Relaxed structures from a DFT study of P on Zn's site in ZnO (P63mc)

They can include metastable forms and reference structures, such as a clean host or a free molecule. Learned potentials proposed many of the starting structures, and made any amorphous part.

A periodic cell (O70PZn69, charge +3), relaxed in HSE06:
140
Lattice="0 11.2562 -5.221 8.1234 -8.4421 -5.221 -8.1234 -8.4421 -5.221" pbc="T T T"
O 0.012 -9.378 -13.697
O -0.002 -3.761 -13.694
Zn -3.235 -1.877 -13.07
Zn -0.105 -7.565 -13.041
Zn -1.643 -4.676 -13.028
Zn 1.625 -4.563 -13.035
Zn -0.002 -1.853 -13.039
Zn 3.25 -1.853 -13.039
O 0.025 -13.167 -11.082
O -1.604 -10.315 -11.07
O 1.624 -10.323 -11.068
O -3.231 -7.5 -11.062
O 0.022 -7.492 -11.115
O 3.227 -7.493 -11.115
O -1.617 -4.68 -11.066
O 1.625 -4.706 -11.11
O 0 -1.881 -11.064
O 3.249 -1.881 -11.064
O -3.264 -1.839 -11.077
O -1.662 0.93 -11.075
O 1.624 0.924 -11.07
O 4.911 0.931 -11.076
O -5.222 1.139 -10.936
Zn -1.613 -12.19 -10.456
Zn 0.007 1.862 -10.451
Zn 3.241 1.862 -10.451
Zn -0.115 -14.965 -10.41
Zn 1.624 -12.191 -10.432
Zn 0.011 -9.374 -10.435
Zn -1.61 -6.554 -10.443
Zn 1.625 -6.56 -10.423
Zn 0.006 -3.751 -10.427
Zn 3.243 -3.75 -10.427
Zn -3.241 -3.745 -10.449
Zn -4.893 -1.058 -10.413
Zn -1.614 -0.945 -10.431
Zn 1.624 -0.944 -10.423
Zn 4.863 -0.944 -10.431
P -6.499 1.876 -10.43
Zn -3.148 1.952 -10.408
Zn 6.397 1.953 -10.408
O -6.499 1.876 -8.863
O -1.617 -12.198 -8.472
O 1.624 -12.203 -8.458
O 0.001 -9.378 -8.461
O 3.248 -9.378 -8.461
O -1.613 -6.564 -8.467
O 1.624 -6.563 -8.462
O 4.862 -6.564 -8.467
O -3.254 -3.751 -8.466
O 0.005 -3.753 -8.453
O 3.244 -3.753 -8.453
O 6.503 -3.751 -8.466
O -6.499 -3.746 -8.479
O -4.886 -0.935 -8.475
O -1.634 -0.935 -8.452
O 4.883 -0.935 -8.452
O -3.257 1.886 -8.47
O -0.008 1.874 -8.465
O 3.257 1.874 -8.465
O 6.506 1.886 -8.47
O -4.872 4.682 -8.473
O -1.632 4.693 -8.468
O 1.624 4.681 -8.463
O 4.881 4.693 -8.468
O -3.254 -9.384 -8.437
O -4.878 -6.573 -8.442
O 1.624 -0.936 -8.434
Zn -3.226 -7.493 -7.864
Zn -4.877 -4.68 -7.853
Zn 1.624 6.544 -7.87
Zn -1.609 -10.327 -7.847
Zn 1.624 -10.32 -7.834
Zn 4.858 -10.327 -7.847
Zn 0.007 -7.505 -7.829
Zn 3.242 -7.505 -7.83
Zn -1.622 -4.687 -7.841
Zn 1.624 -4.692 -7.818
Zn 4.871 -4.687 -7.841
Zn -6.499 -1.899 -7.809
Zn -3.236 -1.892 -7.826
Zn -0.004 -1.88 -7.832
Zn 3.253 -1.879 -7.832
Zn 6.485 -1.892 -7.826
Zn -4.77 0.877 -7.82
Zn -1.603 0.931 -7.822
Zn 1.624 0.95 -7.84
Zn 4.852 0.931 -7.822
Zn -0.003 3.75 -7.846
Zn 3.252 3.75 -7.846
Zn -3.232 3.766 -7.807
Zn -1.64 6.565 -7.849
O -3.249 -7.505 -5.87
O 6.498 -7.505 -5.87
O -4.9 -4.725 -5.861
O -1.639 -4.688 -5.852
O 4.888 -4.688 -5.852
O -0.014 3.761 -5.855
O 3.263 3.761 -5.855
O -1.61 6.604 -5.856
O 1.624 6.566 -5.874
O -0.004 -7.52 -5.849
O 3.253 -7.52 -5.849
O 1.624 -4.699 -5.829
O -3.27 -1.873 -5.849
O -0.017 -1.879 -5.831
O 3.266 -1.879 -5.831
O -1.643 0.942 -5.841
O 1.624 0.96 -5.836
O -3.257 3.762 -5.845
O -6.499 -7.907 -5.715
O 0.348 9.581 -5.715
Zn 1.624 -0.934 -5.319
Zn -1.594 -6.551 -5.231
Zn 1.624 -6.586 -5.229
Zn 4.842 -6.551 -5.231
Zn -4.76 -6.523 -5.189
Zn -0.006 -3.767 -5.24
Zn 3.255 -3.767 -5.24
Zn -3.262 -3.749 -5.236
Zn -4.886 -0.932 -5.214
Zn -1.648 -0.935 -5.235
Zn 4.897 -0.935 -5.235
Zn -3.265 1.888 -5.222
Zn -0.019 1.888 -5.241
Zn 3.268 1.888 -5.241
Zn -1.634 4.698 -5.228
Zn 1.624 4.655 -5.244
Zn 0.019 7.385 -5.192
O -3.257 -3.756 -3.251
O 1.624 -0.938 -3.278
O -0.001 -3.743 -3.217
O 3.249 -3.743 -3.217
O -1.621 -0.941 -3.217
O 0.003 1.869 -3.221
Zn 0.006 -1.87 -2.789
Zn 3.243 -1.87 -2.789
Zn 1.624 0.93 -2.791
Zn -1.649 0.949 -2.643
Zn 0.002 3.762 -2.632

A periodic cell (O70PZn69, charge +3), relaxed in DD-r2SCAN (23.1% exact exchange):
140
Lattice="0 11.1744 -5.1763 8.0644 -8.3808 -5.1763 -8.0644 -8.3808 -5.1763" pbc="T T T"
O 0.013 -9.303 -13.585
O 0.002 -3.739 -13.582
Zn -3.208 -1.866 -12.962
Zn -0.094 -7.504 -12.928
Zn -1.627 -4.644 -12.92
Zn 1.613 -4.543 -12.921
Zn 0.001 -1.848 -12.93
Zn 3.224 -1.847 -12.93
O 0.028 -13.071 -10.991
O -1.59 -10.239 -10.975
O 1.612 -10.244 -10.977
O -3.206 -7.445 -10.963
O 0.025 -7.435 -11.017
O 3.2 -7.435 -11.017
O 1.613 -4.676 -11.011
O -1.603 -4.645 -10.971
O 0.002 -1.872 -10.97
O 3.223 -1.871 -10.97
O -3.238 -1.824 -10.983
O -1.65 0.92 -10.98
O 1.612 0.914 -10.972
O 4.875 0.92 -10.98
O -5.181 1.129 -10.848
Zn -1.597 -12.102 -10.371
Zn -1.596 -6.505 -10.353
Zn -3.215 -3.714 -10.363
Zn 0.005 1.844 -10.36
Zn 3.219 1.845 -10.36
Zn -0.102 -14.859 -10.331
Zn 1.612 -12.097 -10.347
Zn 0.013 -9.303 -10.346
Zn 1.612 -6.512 -10.323
Zn 0.008 -3.725 -10.334
Zn 3.217 -3.725 -10.334
Zn -4.854 -1.039 -10.335
Zn -1.598 -0.941 -10.341
Zn 1.612 -0.939 -10.33
Zn 4.823 -0.941 -10.341
P -6.452 1.863 -10.345
Zn -3.133 1.929 -10.327
Zn 6.358 1.93 -10.327
O -6.452 1.863 -8.786
O -1.601 -12.113 -8.402
O 1.612 -12.116 -8.388
O -3.228 -9.317 -8.359
O 0.003 -9.31 -8.387
O 3.222 -9.31 -8.387
O -4.842 -6.525 -8.366
O -1.599 -6.514 -8.392
O 1.612 -6.514 -8.378
O 4.823 -6.514 -8.392
O -6.452 -3.716 -8.411
O -3.23 -3.72 -8.394
O 0.006 -3.724 -8.375
O 3.219 -3.724 -8.375
O 6.454 -3.72 -8.394
O -4.853 -0.922 -8.408
O -1.623 -0.928 -8.376
O 1.612 -0.929 -8.356
O 4.848 -0.927 -8.377
O -3.239 1.871 -8.401
O -0.01 1.858 -8.389
O 3.235 1.858 -8.389
O 6.464 1.871 -8.401
O -4.842 4.642 -8.406
O 1.612 4.643 -8.387
O -1.623 4.656 -8.396
O 4.848 4.656 -8.396
Zn -4.843 -10.238 -7.929
Zn -1.594 -10.256 -7.782
Zn 4.819 -10.256 -7.782
Zn 1.612 -10.249 -7.766
Zn 0.006 -7.452 -7.758
Zn 3.219 -7.452 -7.758
Zn -3.2 -7.438 -7.799
Zn -1.611 -4.65 -7.773
Zn 4.836 -4.65 -7.773
Zn -4.842 -4.642 -7.792
Zn -6.452 -1.881 -7.75
Zn -3.218 -1.873 -7.762
Zn -0.006 -1.864 -7.758
Zn 3.231 -1.864 -7.758
Zn 6.443 -1.874 -7.762
Zn -4.746 0.877 -7.752
Zn -1.598 0.926 -7.754
Zn 1.612 0.943 -7.768
Zn 4.822 0.926 -7.754
Zn -0.006 3.721 -7.78
Zn 3.23 3.721 -7.78
Zn -1.632 6.515 -7.785
Zn 1.612 6.494 -7.806
Zn 1.612 -4.655 -7.742
Zn -3.213 3.737 -7.744
O -3.232 -7.455 -5.82
O -0.007 -7.468 -5.793
O 3.232 -7.468 -5.793
O 6.456 -7.454 -5.82
O -4.868 -4.69 -5.815
O -1.63 -4.655 -5.799
O 1.613 -4.665 -5.769
O 4.855 -4.655 -5.799
O -3.25 -1.858 -5.799
O -0.018 -1.866 -5.772
O 3.243 -1.865 -5.772
O -1.634 0.936 -5.787
O 1.612 0.954 -5.779
O -3.237 3.736 -5.795
O -0.016 3.735 -5.804
O 3.24 3.735 -5.804
O 1.612 6.526 -5.825
O -1.602 6.558 -5.807
O -6.452 -7.845 -5.673
O 0.342 9.51 -5.672
Zn 1.612 -0.927 -5.263
Zn -4.738 -6.478 -5.154
Zn -1.589 -6.507 -5.189
Zn 1.612 -6.542 -5.183
Zn 4.814 -6.507 -5.189
Zn -3.243 -3.722 -5.195
Zn -0.009 -3.741 -5.189
Zn 3.234 -3.741 -5.189
Zn -4.852 -0.922 -5.17
Zn -1.639 -0.929 -5.187
Zn 4.864 -0.929 -5.186
Zn -3.244 1.876 -5.177
Zn -0.02 1.876 -5.195
Zn 3.245 1.876 -5.195
Zn 1.612 4.628 -5.207
Zn -1.625 4.667 -5.187
Zn 0.015 7.342 -5.159
O -3.238 -3.732 -3.225
O -0.003 -3.717 -3.183
O 3.228 -3.717 -3.183
O -1.612 -0.936 -3.184
O 1.612 -0.931 -3.238
O 0.002 1.856 -3.19
Zn 0.003 -1.857 -2.753
Zn 1.612 0.926 -2.757
Zn -1.639 0.943 -2.623
Zn 0.002 3.738 -2.616

A periodic cell (O70PZn69, charge +3), relaxed in r2SCAN:
140
Lattice="0 11.2083 -5.2113 8.0889 -8.4062 -5.2113 -8.0889 -8.4062 -5.2113" pbc="T T T"
O 0.013 -9.332 -13.678
O 0.001 -3.75 -13.676
Zn -0.095 -7.527 -13.013
Zn -1.633 -4.658 -13.005
Zn 1.618 -4.556 -13.006
Zn -3.217 -1.872 -13.047
Zn 0.001 -1.854 -13.015
Zn 3.233 -1.853 -13.015
O 0.029 -13.109 -11.07
O -1.596 -10.27 -11.051
O 1.617 -10.274 -11.054
O 0.024 -7.458 -11.093
O 3.211 -7.458 -11.092
O 1.618 -4.689 -11.087
O -3.246 -1.829 -11.062
O -1.653 0.921 -11.059
O 1.617 0.917 -11.051
O 4.888 0.921 -11.059
O -3.217 -7.468 -11.039
O -1.609 -4.659 -11.048
O 0.003 -1.877 -11.047
O 3.232 -1.877 -11.048
O -5.191 1.129 -10.926
Zn -0.104 -14.902 -10.397
Zn -1.602 -12.14 -10.439
Zn 1.617 -12.133 -10.413
Zn 0.012 -9.33 -10.414
Zn -1.602 -6.525 -10.421
Zn 1.618 -6.532 -10.392
Zn -3.225 -3.725 -10.43
Zn 0.008 -3.737 -10.401
Zn 3.227 -3.736 -10.401
Zn -4.867 -1.044 -10.4
Zn -1.601 -0.945 -10.407
Zn 1.617 -0.942 -10.398
Zn 4.836 -0.944 -10.408
Zn 0.005 1.85 -10.427
Zn 3.229 1.85 -10.427
P -6.471 1.868 -10.416
Zn -3.139 1.934 -10.393
Zn 6.374 1.935 -10.393
O -6.471 1.868 -8.846
O -1.606 -12.15 -8.462
O -1.603 -6.532 -8.452
O 4.838 -6.532 -8.453
O -6.472 -3.726 -8.472
O -3.239 -3.731 -8.454
O 6.473 -3.73 -8.454
O -4.867 -0.926 -8.466
O -3.247 1.877 -8.459
O 3.244 1.864 -8.45
O 6.482 1.877 -8.459
O -4.855 4.657 -8.464
O -1.626 4.67 -8.456
O 4.861 4.67 -8.456
O 1.617 -12.152 -8.447
O -3.236 -9.345 -8.419
O 0.003 -9.337 -8.447
O 3.232 -9.337 -8.447
O -4.856 -6.543 -8.425
O 1.617 -6.533 -8.439
O 0.007 -3.734 -8.435
O 3.228 -3.734 -8.435
O -1.627 -0.93 -8.436
O 1.617 -0.932 -8.418
O 4.861 -0.93 -8.436
O -0.009 1.864 -8.45
O 1.617 4.656 -8.448
Zn -4.856 -10.27 -7.973
Zn 1.617 6.512 -7.857
Zn -1.598 -10.288 -7.832
Zn 1.617 -10.279 -7.816
Zn 4.833 -10.288 -7.832
Zn -3.209 -7.46 -7.849
Zn 0.007 -7.474 -7.809
Zn 3.228 -7.474 -7.81
Zn -4.856 -4.655 -7.841
Zn -1.615 -4.663 -7.823
Zn 1.617 -4.669 -7.792
Zn 4.85 -4.663 -7.823
Zn -6.472 -1.887 -7.799
Zn -3.227 -1.878 -7.811
Zn -0.005 -1.869 -7.808
Zn 3.239 -1.869 -7.807
Zn 6.461 -1.879 -7.811
Zn -4.759 0.88 -7.801
Zn -1.601 0.929 -7.802
Zn 1.617 0.946 -7.818
Zn 4.836 0.929 -7.802
Zn -3.221 3.749 -7.793
Zn -0.005 3.731 -7.829
Zn 3.24 3.731 -7.829
Zn -1.638 6.534 -7.836
O -3.242 -7.478 -5.864
O 6.476 -7.477 -5.864
O -4.884 -4.703 -5.858
O 1.617 6.546 -5.869
O -1.609 6.578 -5.851
O -0.007 -7.491 -5.837
O 3.241 -7.491 -5.837
O -1.634 -4.669 -5.842
O 1.617 -4.68 -5.812
O 4.869 -4.669 -5.842
O -3.258 -1.865 -5.84
O -0.017 -1.872 -5.816
O 3.252 -1.872 -5.816
O -1.638 0.938 -5.828
O 1.617 0.956 -5.823
O -3.245 3.748 -5.837
O -0.016 3.746 -5.846
O 3.25 3.746 -5.846
O -6.471 -7.862 -5.716
O 0.337 9.536 -5.715
Zn 1.617 -0.93 -5.292
Zn 1.617 -6.562 -5.216
Zn -4.752 -6.497 -5.186
Zn -1.594 -6.528 -5.221
Zn 4.828 -6.527 -5.221
Zn -0.009 -3.752 -5.221
Zn 3.243 -3.751 -5.221
Zn -3.253 -3.734 -5.228
Zn -4.866 -0.925 -5.202
Zn -1.642 -0.933 -5.218
Zn 4.877 -0.932 -5.217
Zn -3.252 1.882 -5.209
Zn -0.019 1.881 -5.226
Zn 3.253 1.881 -5.225
Zn 1.617 4.643 -5.239
Zn -1.629 4.682 -5.219
Zn 0.013 7.363 -5.19
O -3.248 -3.744 -3.251
O 1.617 -0.934 -3.26
O -0.003 -3.73 -3.208
O 3.238 -3.73 -3.208
O -1.619 -0.938 -3.208
O 0.001 1.863 -3.214
Zn 0.002 -1.864 -2.762
Zn 1.617 0.931 -2.765
Zn -1.645 0.946 -2.638
Zn 0.002 3.751 -2.631
